Relaxed structures: Fm-3m NaF(100) on P3121 B2O3(01-11)

8 cells of NaF(100) on 2 of B2O3(01-11), with [001] along [2-1-10]; the film is strained by −0.9% and −4.9% in the plane and +1.2% along its normal. The learned potential PET-MAD placed the film on the substrate, for up to three pairs of terminations. DFT then relaxed up to 6 Å on each side of the interface, with the rest of the substrate held and the rest of the film rigid, and the same atoms of each slab alone.

The interface (60 B, 64 F, 64 Na and 90 O atoms), relaxed in r2SCAN+rVV10:
278
Lattice="4.3238 0 0 0 18.0125 0 0 0 48" pbc="T T F"
O 2.57 7.675 6.706
O 0.408 16.682 6.706
O 0.463 1.024 6.995
O 2.625 10.03 6.995
O 4.031 5.937 7.234
B 1.991 8.814 7.153
O 1.869 14.944 7.234
B 4.153 17.82 7.153
O 1.55 4.587 7.541
O 3.712 13.593 7.541
B 0.189 4.744 7.62
B 2.351 13.751 7.62
B 3.13 6.853 7.654
B 0.968 15.86 7.654
O 3.711 3.671 7.942
O 1.549 12.678 7.942
B 2.34 3.559 7.955
O 0.888 8.745 7.987
B 0.178 12.565 7.955
O 3.05 17.751 7.987
B 0.723 1.622 8.207
B 2.885 10.628 8.207
O 1.827 2.389 8.414
O 3.988 11.395 8.414
O 2.824 7.083 8.987
O 0.662 16.089 8.987
B 3.348 0.27 9.208
B 1.186 9.276 9.208
O 0.051 1.181 9.334
O 2.213 10.187 9.334
O 0.146 5.863 10.134
O 2.308 14.869 10.134
B 3.411 6.724 10.169
B 1.249 15.73 10.169
O 0.484 8.847 10.293
O 2.646 17.853 10.293
O 1.846 4.427 10.754
O 4.008 13.433 10.754
B 0.813 5.228 11.144
B 2.975 14.235 11.144
O 3.703 3.112 11.196
B 2.342 3.252 11.237
O 1.541 12.118 11.196
B 0.18 12.258 11.237
O 2.838 7.156 11.345
O 0.677 16.162 11.345
B 0.172 2.049 11.531
B 2.334 11.055 11.531
B 2.959 0.071 11.602
O 1.535 2.202 11.585
B 0.797 9.078 11.602
O 3.697 11.209 11.585
O 4 0.864 11.996
O 1.838 9.87 11.996
O 0.524 5.508 12.454
B 3.355 7.589 12.545
O 2.686 14.514 12.454
B 1.193 16.595 12.545
O 0.103 8.443 12.602
O 2.265 17.449 12.602
O 2.265 4.308 13.545
O 0.103 13.314 13.545
B 1.193 5.161 13.602
B 3.355 14.168 13.602
O 2.686 7.243 13.693
O 0.524 16.249 13.693
O 4 2.881 14.151
O 1.838 11.887 14.151
B 2.959 3.673 14.545
B 0.797 12.679 14.545
O 1.535 1.542 14.562
B 0.172 1.696 14.616
O 3.697 10.548 14.562
B 2.334 10.702 14.616
O 0.647 5.597 14.776
O 2.809 14.603 14.776
B 2.334 0.492 14.936
B 0.172 9.498 14.936
O 3.697 0.645 14.99
B 2.959 7.521 15.008
O 1.535 9.652 14.99
B 0.797 16.527 15.008
O 4 8.313 15.402
O 1.838 17.319 15.402
O 2.686 3.951 15.86
O 0.524 12.957 15.86
B 1.193 6.032 15.951
O 2.265 6.886 16.007
B 3.355 15.039 15.951
O 0.103 15.892 16.007
O 0.103 2.751 16.951
B 3.355 3.604 17.008
O 2.265 11.757 16.951
B 1.193 12.611 17.008
O 0.524 5.686 17.099
O 2.686 14.692 17.099
O 1.838 1.324 17.557
O 4 10.33 17.557
B 0.787 2.11 17.948
O 1.535 8.974 17.918
B 2.918 11.065 17.926
O 3.702 -0.001 18.024
B 0.17 9.129 17.998
B 2.336 0.158 18.076
O 2.827 4.053 18.186
O 0.667 13.043 18.202
B 2.334 7.918 18.282
O 3.695 8.065 18.322
B 0.814 5.949 18.412
B 2.978 14.97 18.413
B 0.178 16.958 18.377
O 1.54 17.11 18.434
O 1.841 6.76 18.805
O 4.01 15.765 18.819
O 2.592 11.256 19.249
O 0.476 2.399 19.25
B 3.413 4.432 19.369
O 0.144 5.312 19.42
B 1.24 13.478 19.372
O 2.309 14.322 19.42
O 0.053 9.945 20.164
O 2.199 1.136 20.269
B 3.325 10.831 20.306
B 1.142 2.019 20.387
O 2.798 4.056 20.526
O 0.637 13.099 20.548
O 1.853 8.716 21.058
O 3.86 17.817 21.212
B 0.749 9.485 21.264
B 2.806 0.659 21.412
O 3.734 7.417 21.514
B 2.36 7.529 21.49
O 3.049 11.346 21.545
O 0.716 2.461 21.595
O 1.378 16.519 21.735
B 0.011 16.676 21.747
B 0.21 6.332 21.83
B 3.125 4.235 21.851
O 1.575 6.498 21.898
B 0.915 13.305 21.877
B 2.188 15.485 22.108
O 4.061 5.153 22.276
B 4.17 11.279 22.344
O 3.54 15.691 22.278
O 1.744 14.238 22.388
O 0.515 10.078 22.484
O 2.448 1.129 22.627
B 1.663 2.354 22.671
O 2.502 3.521 22.813
O 0.387 12.434 22.805
F 0.994 2.304 23.99
Na 1.246 4.816 24.554
Na 1.332 0.071 24.828
Na 3.332 2.445 24.918
F 1.323 15.914 24.931
F 1.222 6.971 24.962
Na 1.219 9.228 24.987
Na 1.266 13.621 24.955
F 3.494 0.191 25.131
Na 3.386 6.952 25.142
F 3.38 9.196 25.091
Na 3.485 15.88 25.072
F 3.421 4.668 25.177
F 3.425 13.681 25.209
F 1.268 11.406 25.262
Na 3.422 11.458 25.29
F 3.404 2.417 27.245
F 1.286 0.226 27.305
Na 1.287 15.932 27.33
Na 3.447 0.165 27.359
F 1.251 4.63 27.404
Na 3.413 4.683 27.376
Na 1.24 6.9 27.353
F 3.402 6.924 27.409
F 1.24 9.149 27.405
Na 3.402 9.181 27.406
F 1.266 13.702 27.434
Na 3.428 13.685 27.44
F 3.448 15.956 27.392
Na 1.242 2.437 27.517
Na 1.259 11.432 27.482
F 3.421 11.425 27.521
Na 1.268 0.155 29.703
F 3.429 0.195 29.689
F 1.254 2.415 29.733
Na 3.416 2.426 29.736
Na 1.254 4.692 29.721
F 3.416 4.652 29.712
F 1.251 6.914 29.716
Na 3.413 6.929 29.713
Na 1.251 9.171 29.713
F 3.413 9.169 29.738
Na 1.262 13.687 29.723
Na 3.431 15.932 29.705
F 1.269 15.952 29.703
F 1.258 11.429 29.765
Na 3.42 11.428 29.765
F 3.424 13.694 29.751
F 1.258 0.172 32.041
Na 3.42 0.172 32.041
Na 1.258 2.423 32.041
F 3.42 2.423 32.041
F 1.258 4.675 32.041
Na 3.42 4.675 32.041
Na 1.258 6.926 32.041
F 3.42 6.926 32.041
F 1.258 9.178 32.041
Na 3.42 9.178 32.041
Na 1.258 11.43 32.041
F 3.42 11.43 32.041
F 1.258 13.681 32.041
Na 3.42 13.681 32.041
Na 1.258 15.933 32.041
F 3.42 15.933 32.041
Na 1.258 0.172 34.342
F 3.42 0.172 34.342
F 1.258 2.423 34.342
Na 3.42 2.423 34.342
Na 1.258 4.675 34.342
F 3.42 4.675 34.342
F 1.258 6.926 34.342
Na 3.42 6.926 34.342
Na 1.258 9.178 34.342
F 3.42 9.178 34.342
F 1.258 11.43 34.342
Na 3.42 11.43 34.342
Na 1.258 13.681 34.342
F 3.42 13.681 34.342
F 1.258 15.933 34.342
Na 3.42 15.933 34.342
F 1.258 0.172 36.642
Na 3.42 0.172 36.642
Na 1.258 2.423 36.642
F 3.42 2.423 36.642
F 1.258 4.675 36.642
Na 3.42 4.675 36.642
Na 1.258 6.926 36.642
F 3.42 6.926 36.642
F 1.258 9.178 36.642
Na 3.42 9.178 36.642
Na 1.258 11.43 36.642
F 3.42 11.43 36.642
F 1.258 13.681 36.642
Na 3.42 13.681 36.642
Na 1.258 15.933 36.642
F 3.42 15.933 36.642
Na 1.264 0.176 38.96
F 3.427 0.175 38.951
F 1.265 2.427 38.951
Na 3.425 2.428 38.96
Na 1.264 4.679 38.96
F 3.427 4.679 38.951
F 1.265 6.93 38.951
Na 3.425 6.931 38.96
Na 1.264 9.183 38.96
F 3.427 9.182 38.951
F 1.265 11.433 38.951
Na 3.425 11.434 38.96
Na 1.264 13.686 38.96
F 3.427 13.685 38.951
F 1.265 15.936 38.951
Na 3.425 15.937 38.96
F 1.259 0.171 41.296
Na 3.42 0.171 41.254
Na 1.258 2.422 41.254
F 3.421 2.422 41.296
F 1.259 4.674 41.296
Na 3.42 4.674 41.254
Na 1.258 6.926 41.254
F 3.421 6.926 41.296
F 1.259 9.177 41.296
Na 3.42 9.177 41.254
Na 1.258 11.429 41.254
F 3.421 11.429 41.296
F 1.259 13.68 41.296
Na 3.42 13.68 41.254
Na 1.258 15.932 41.254
F 3.421 15.932 41.296

The strained slab of Fm-3m NaF(100) alone (64 F and 64 Na atoms), relaxed in r2SCAN+rVV10:
128
Lattice="4.3238 0 0 0 18.0125 0 0 0 30.24" pbc="T T F"
Na 1.254 0.171 7.042
F 3.416 0.172 7.028
F 1.254 2.423 7.027
Na 3.416 2.424 7.044
Na 1.254 4.674 7.044
F 3.416 4.675 7.028
F 1.254 6.926 7.026
Na 3.416 6.926 7.041
Na 1.254 9.178 7.046
F 3.416 9.178 7.028
F 1.254 11.43 7.026
Na 3.416 11.429 7.044
Na 1.255 13.681 7.039
F 3.417 13.681 7.026
F 1.255 15.933 7.024
Na 3.417 15.933 7.043
Na 1.254 2.421 9.346
Na 1.254 6.926 9.345
Na 1.254 11.43 9.346
Na 3.416 13.681 9.347
Na 1.254 15.933 9.346
F 1.254 0.171 9.352
Na 3.416 0.171 9.351
F 3.416 2.422 9.354
F 1.254 4.674 9.353
Na 3.417 4.675 9.351
F 3.416 6.926 9.352
F 1.253 9.178 9.353
Na 3.415 9.177 9.351
F 3.416 11.43 9.352
F 1.255 13.682 9.351
F 3.416 15.932 9.352
Na 1.256 0.172 11.668
F 3.418 0.172 11.667
F 1.256 2.424 11.667
Na 3.417 2.423 11.665
Na 1.256 4.676 11.669
F 3.418 4.676 11.667
F 1.255 6.927 11.666
Na 3.416 6.927 11.666
Na 1.254 9.178 11.666
F 3.416 9.178 11.667
F 1.256 11.43 11.665
Na 3.418 11.43 11.666
Na 1.256 13.681 11.666
F 3.418 13.681 11.665
F 1.256 15.933 11.667
Na 3.418 15.933 11.666
F 1.257 0.173 13.98
Na 3.419 0.173 13.98
Na 1.257 2.424 13.98
F 3.419 2.424 13.98
F 1.257 4.676 13.98
Na 3.419 4.676 13.98
Na 1.257 6.927 13.98
F 3.419 6.927 13.98
F 1.257 9.179 13.98
Na 3.419 9.179 13.98
Na 1.257 11.43 13.98
F 3.419 11.43 13.98
F 1.257 13.682 13.98
Na 3.419 13.682 13.98
Na 1.257 15.934 13.98
F 3.419 15.934 13.98
Na 1.257 0.173 16.281
F 3.419 0.173 16.281
F 1.257 2.424 16.281
Na 3.419 2.424 16.281
Na 1.257 4.676 16.281
F 3.419 4.676 16.281
F 1.257 6.927 16.281
Na 3.419 6.927 16.281
Na 1.257 9.179 16.281
F 3.419 9.179 16.281
F 1.257 11.43 16.281
Na 3.419 11.43 16.281
Na 1.257 13.682 16.281
F 3.419 13.682 16.281
F 1.257 15.934 16.281
Na 3.419 15.934 16.281
F 1.257 0.173 18.581
Na 3.419 0.173 18.581
Na 1.257 2.424 18.581
F 3.419 2.424 18.581
F 1.257 4.676 18.581
Na 3.419 4.676 18.581
Na 1.257 6.927 18.581
F 3.419 6.927 18.581
F 1.257 9.179 18.581
Na 3.419 9.179 18.581
Na 1.257 11.43 18.581
F 3.419 11.43 18.581
F 1.257 13.682 18.581
Na 3.419 13.682 18.581
Na 1.257 15.934 18.581
F 3.419 15.934 18.581
Na 1.262 0.177 20.899
F 3.426 0.176 20.89
F 1.264 2.428 20.89
Na 3.424 2.429 20.899
Na 1.262 4.68 20.899
F 3.426 4.679 20.89
F 1.264 6.931 20.89
Na 3.424 6.932 20.899
Na 1.262 9.183 20.899
F 3.426 9.183 20.89
F 1.264 11.434 20.89
Na 3.424 11.435 20.899
Na 1.262 13.687 20.899
F 3.426 13.686 20.89
F 1.264 15.937 20.89
Na 3.424 15.938 20.899
F 1.258 0.172 23.235
Na 3.419 0.172 23.193
Na 1.257 2.423 23.193
F 3.42 2.423 23.235
F 1.258 4.675 23.235
Na 3.419 4.675 23.193
Na 1.257 6.926 23.193
F 3.42 6.926 23.235
F 1.258 9.178 23.235
Na 3.419 9.178 23.193
Na 1.257 11.43 23.193
F 3.42 11.43 23.235
F 1.258 13.681 23.235
Na 3.419 13.681 23.193
Na 1.257 15.933 23.193
F 3.42 15.933 23.235
